Relaxed structures: I41/amd Sn(100) on I4/mmm TiAl3(101)

6 cells of Sn(100) on 6 of TiAl3(101), with [001] along [10-1]; the film is strained by −1.9% and −2.0% in the plane and +1.4% along its normal. The learned potential PET-MAD placed the film on the substrate, for up to three pairs of terminations. DFT then relaxed up to 6 Å on each side of the interface, with the rest of the substrate held and the rest of the film rigid, and the same atoms of each slab alone.

The interface (Al72Sn48Ti24), relaxed in r2SCAN+rVV10:
144
Lattice="0 9.3611 0 -11.4469 0 0 0 0 38.4" pbc="T T F"
Al -9.543 3.541 7.275
Al -5.727 3.541 7.275
Al -1.911 3.541 7.275
Al -7.635 8.221 7.275
Al -3.819 8.221 7.275
Al -0.004 8.221 7.275
Al -7.634 1.861 8.018
Al -3.818 1.861 8.018
Al -0.003 1.861 8.018
Al -9.542 6.541 8.018
Al -5.726 6.541 8.018
Al -1.911 6.541 8.018
Ti -9.541 0.008 8.854
Ti -5.726 0.008 8.854
Ti -1.91 0.008 8.854
Ti -7.633 4.689 8.854
Ti -3.818 4.689 8.854
Ti -0.002 4.689 8.854
Al -9.542 2.728 9.783
Al -5.726 2.728 9.783
Al -1.91 2.728 9.783
Al -7.634 7.408 9.783
Al -3.818 7.408 9.783
Al -0.003 7.408 9.783
Al -7.633 0.776 10.624
Al -3.817 0.776 10.624
Al -0.002 0.776 10.624
Al -9.541 5.457 10.624
Al -5.725 5.457 10.624
Al -1.909 5.457 10.624
Al -7.634 3.524 11.486
Al -3.818 3.524 11.486
Al -0.003 3.524 11.486
Al -9.542 8.204 11.486
Al -5.726 8.204 11.486
Al -1.91 8.204 11.486
Ti -9.539 1.57 12.349
Ti -5.723 1.57 12.349
Ti -1.908 1.57 12.349
Ti -7.631 6.251 12.349
Ti -3.816 6.251 12.349
Ti 0 6.251 12.349
Al -9.539 4.299 13.22
Al -5.723 4.299 13.22
Al -1.908 4.299 13.22
Al -7.631 8.98 13.22
Al -3.816 8.98 13.22
Al 0 8.98 13.22
Al -7.631 2.348 14.092
Al -3.816 2.348 14.092
Al 0 2.348 14.092
Al -9.539 7.028 14.092
Al -5.723 7.028 14.092
Al -1.908 7.028 14.092
Al -5.724 0.403 14.941
Al -9.547 0.403 14.958
Al -1.896 0.405 14.956
Al -11.444 5.075 14.955
Al -7.631 5.079 14.966
Al -3.816 5.079 14.969
Ti -9.536 3.134 15.838
Ti -5.725 3.14 15.834
Ti -1.906 3.137 15.839
Ti -11.442 7.811 15.834
Ti -7.651 7.813 15.824
Ti -3.796 7.817 15.819
Al -11.444 1.2 16.712
Al -7.638 1.183 16.683
Al -3.806 1.184 16.678
Al -9.544 5.862 16.706
Al -5.729 5.866 16.711
Al -1.89 5.859 16.698
Al -5.725 8.626 17.496
Al -7.635 3.942 17.601
Al -3.813 3.945 17.597
Al -11.436 3.982 17.569
Al -9.567 8.623 17.589
Al -1.868 8.631 17.572
Al -9.529 1.934 18.433
Al -5.719 1.923 18.403
Al -1.916 1.937 18.432
Al -11.443 6.629 18.448
Al -7.659 6.626 18.428
Al -3.786 6.643 18.38
Ti -7.62 9.313 19.29
Ti -3.812 9.319 19.261
Ti -9.516 4.68 19.44
Ti -5.734 4.668 19.384
Ti -1.903 4.672 19.415
Ti -11.444 0.027 19.468
Al -11.443 2.77 19.987
Al -5.705 7.443 19.962
Al -7.628 2.66 20.069
Al -3.817 2.667 20.082
Al -9.6 7.434 20.122
Al -1.857 7.439 20.099
Sn -3.818 5.804 21.248
Sn -5.698 0.581 21.349
Sn -7.584 6.049 21.449
Sn -11.417 5.245 21.595
Sn -2.624 0.312 21.79
Sn -8.702 0.226 21.872
Sn -5.749 3.485 22.042
Sn -2.268 3.417 22.247
Sn -9.071 3.481 22.247
Sn -0.012 8.013 22.284
Sn -11.36 1.57 22.381
Sn -5.048 7.599 23.206
Sn -5.671 2.927 24.838
Sn -8.681 0.069 24.911
Sn -2.87 0.125 24.876
Sn -11.366 5.098 24.987
Sn -8.689 3.243 25.177
Sn -2.73 3.337 25.164
Sn -8.65 6.441 25.156
Sn -2.813 6.396 25.21
Sn -0.131 8.163 25.248
Sn -0.005 1.89 25.259
Sn -5.819 5.788 25.441
Sn -5.813 0.016 25.551
Sn -8.617 0.502 28.186
Sn -2.894 0.502 28.186
Sn -5.753 1.617 28.188
Sn -0.03 1.617 28.188
Sn -8.617 3.623 28.186
Sn -2.894 3.623 28.186
Sn -5.753 4.738 28.188
Sn -0.03 4.738 28.188
Sn -8.617 6.743 28.186
Sn -2.894 6.743 28.186
Sn -5.753 7.858 28.188
Sn -0.03 7.858 28.188
Sn -8.621 0.079 31.154
Sn -2.898 0.079 31.154
Sn -5.759 2.042 31.151
Sn -0.035 2.042 31.151
Sn -8.621 3.2 31.154
Sn -2.898 3.2 31.154
Sn -5.759 5.162 31.151
Sn -0.035 5.162 31.151
Sn -8.621 6.32 31.154
Sn -2.898 6.32 31.154
Sn -5.759 8.283 31.151
Sn -0.035 8.283 31.151

The strained slab of I41/amd Sn(100) alone (Sn48), relaxed in r2SCAN+rVV10:
48
Lattice="0 9.3611 0 -11.4469 0 0 0 0 22.4" pbc="T T F"
Sn -5.737 1.611 6.748
Sn -0.014 1.611 6.748
Sn -5.737 4.731 6.749
Sn -0.014 4.731 6.749
Sn -2.876 6.874 6.75
Sn -5.737 7.851 6.748
Sn -0.014 7.851 6.748
Sn -8.599 0.633 6.751
Sn -2.876 0.633 6.751
Sn -8.599 3.754 6.751
Sn -2.876 3.754 6.751
Sn -8.599 6.874 6.75
Sn -8.599 0.495 9.664
Sn -2.875 0.495 9.664
Sn -5.737 1.745 9.663
Sn -0.014 1.744 9.662
Sn -8.599 3.616 9.664
Sn -2.875 3.616 9.664
Sn -5.737 4.865 9.663
Sn -0.014 4.865 9.664
Sn -8.599 6.736 9.663
Sn -2.875 6.736 9.663
Sn -5.737 7.985 9.663
Sn -0.014 7.985 9.663
Sn -8.596 0.56 12.688
Sn -2.873 0.56 12.688
Sn -5.732 1.675 12.69
Sn -0.009 1.675 12.69
Sn -8.596 3.68 12.688
Sn -2.873 3.68 12.688
Sn -5.732 4.795 12.69
Sn -0.009 4.795 12.69
Sn -8.596 6.801 12.688
Sn -2.873 6.801 12.688
Sn -5.732 7.916 12.69
Sn -0.009 7.916 12.69
Sn -8.6 0.137 15.656
Sn -2.877 0.137 15.656
Sn -5.737 2.1 15.653
Sn -0.014 2.1 15.653
Sn -8.6 3.257 15.656
Sn -2.877 3.257 15.656
Sn -5.737 5.22 15.653
Sn -0.014 5.22 15.653
Sn -8.6 6.378 15.656
Sn -2.877 6.378 15.656
Sn -5.737 8.34 15.653
Sn -0.014 8.34 15.653

The interface (Al72Sn48Ti24), relaxed in r2SCAN+rVV10:
144
Lattice="0 9.3611 0 -11.4469 0 0 0 0 38.4" pbc="T T F"
Al -7.632 0.334 7.105
Al -3.817 0.334 7.105
Al -0.001 0.334 7.105
Al -9.54 5.015 7.105
Al -5.724 5.015 7.105
Al -1.909 5.015 7.105
Ti -7.633 3.157 7.894
Ti -3.817 3.157 7.894
Ti -0.002 3.157 7.894
Ti -9.541 7.838 7.894
Ti -5.725 7.838 7.894
Ti -1.909 7.838 7.894
Al -9.539 1.221 8.716
Al -5.723 1.221 8.716
Al -1.907 1.221 8.716
Al -7.631 5.902 8.716
Al -3.815 5.902 8.716
Al 0 5.902 8.716
Al -9.539 3.916 9.65
Al -5.723 3.916 9.65
Al -1.908 3.916 9.65
Al -7.631 8.596 9.65
Al -3.816 8.596 9.65
Al 0 8.596 9.65
Al -7.634 1.968 10.489
Al -3.818 1.968 10.489
Al -0.003 1.968 10.489
Al -9.541 6.649 10.489
Al -5.726 6.649 10.489
Al -1.91 6.649 10.489
Ti -9.539 0.017 11.369
Ti -5.724 0.017 11.369
Ti -1.908 0.017 11.369
Ti -7.631 4.698 11.369
Ti -3.816 4.698 11.369
Ti 0 4.698 11.369
Al -9.539 2.744 12.226
Al -5.723 2.744 12.226
Al -1.908 2.744 12.226
Al -7.631 7.424 12.226
Al -3.816 7.424 12.226
Al 0 7.424 12.226
Al -7.631 0.792 13.097
Al -3.816 0.792 13.097
Al 0 0.792 13.097
Al -9.539 5.473 13.097
Al -5.723 5.473 13.097
Al -1.908 5.473 13.097
Al -7.631 3.522 13.968
Al -3.816 3.522 13.968
Al 0 3.522 13.968
Al -9.539 8.202 13.968
Al -5.723 8.202 13.968
Al -1.908 8.202 13.968
Ti -9.536 1.577 14.846
Ti -5.726 1.577 14.846
Ti -1.907 1.581 14.829
Ti -11.442 6.259 14.846
Ti -7.631 6.251 14.838
Ti -3.82 6.259 14.846
Al -9.54 4.298 15.724
Al -5.721 4.298 15.724
Al -1.907 4.307 15.72
Al -11.44 8.992 15.706
Al -7.631 8.989 15.721
Al -3.822 8.992 15.706
Al -7.631 2.35 16.606
Al -3.798 2.376 16.583
Al -0.016 2.376 16.583
Al -9.518 7.047 16.586
Al -5.743 7.047 16.586
Al -1.907 7.042 16.569
Al -1.907 0.392 17.397
Al -7.631 5.079 17.45
Al -9.545 0.397 17.456
Al -5.716 0.397 17.456
Al -3.801 5.091 17.459
Al -0.013 5.091 17.46
Ti -9.57 3.091 18.348
Ti -5.691 3.091 18.347
Ti -11.44 7.807 18.281
Ti -3.821 7.807 18.281
Ti -1.907 3.161 18.4
Ti -7.63 7.793 18.409
Al -3.735 1.192 19.146
Al -0.078 1.192 19.145
Al -7.63 1.201 19.236
Al -9.543 5.9 19.189
Al -5.717 5.899 19.188
Al -1.907 5.971 19.213
Al -7.63 3.991 19.947
Al -11.388 4.189 20.031
Al -3.87 4.189 20.029
Al -1.906 8.731 19.966
Al -9.594 8.768 20.033
Al -5.665 8.769 20.034
Sn -9.783 2.156 21.299
Sn -5.476 2.156 21.295
Sn -7.628 6.733 21.323
Sn -1.905 3.473 21.889
Sn -10.348 5.446 22.341
Sn -4.904 5.433 22.345
Sn -7.626 0.293 22.43
Sn -1.901 6.541 22.353
Sn -1.913 0.622 22.454
Sn -10.836 8.417 22.481
Sn -4.422 8.399 22.48
Sn -7.628 3.817 22.662
Sn -10.523 1.962 25.308
Sn -4.713 1.96 25.309
Sn -1.893 3.779 25.27
Sn -10.556 5.025 25.288
Sn -4.678 5.022 25.29
Sn -1.894 6.943 25.31
Sn -7.619 7.074 25.308
Sn -1.896 0.705 25.38
Sn -7.616 0.944 25.351
Sn -10.398 8.186 25.36
Sn -4.838 8.182 25.361
Sn -7.617 4.095 25.475
Sn -7.618 0.31 28.33
Sn -1.895 0.31 28.33
Sn -10.482 2.315 28.328
Sn -4.759 2.315 28.328
Sn -7.618 3.43 28.33
Sn -1.895 3.43 28.33
Sn -10.482 5.436 28.328
Sn -4.759 5.436 28.328
Sn -7.618 6.551 28.33
Sn -1.895 6.551 28.33
Sn -10.482 8.556 28.328
Sn -4.759 8.556 28.328
Sn -7.624 0.735 31.293
Sn -1.9 0.735 31.293
Sn -10.486 1.892 31.297
Sn -4.763 1.892 31.297
Sn -7.624 3.855 31.293
Sn -1.9 3.855 31.293
Sn -10.486 5.013 31.297
Sn -4.763 5.013 31.297
Sn -7.624 6.975 31.293
Sn -1.9 6.975 31.293
Sn -10.486 8.133 31.297
Sn -4.763 8.133 31.297
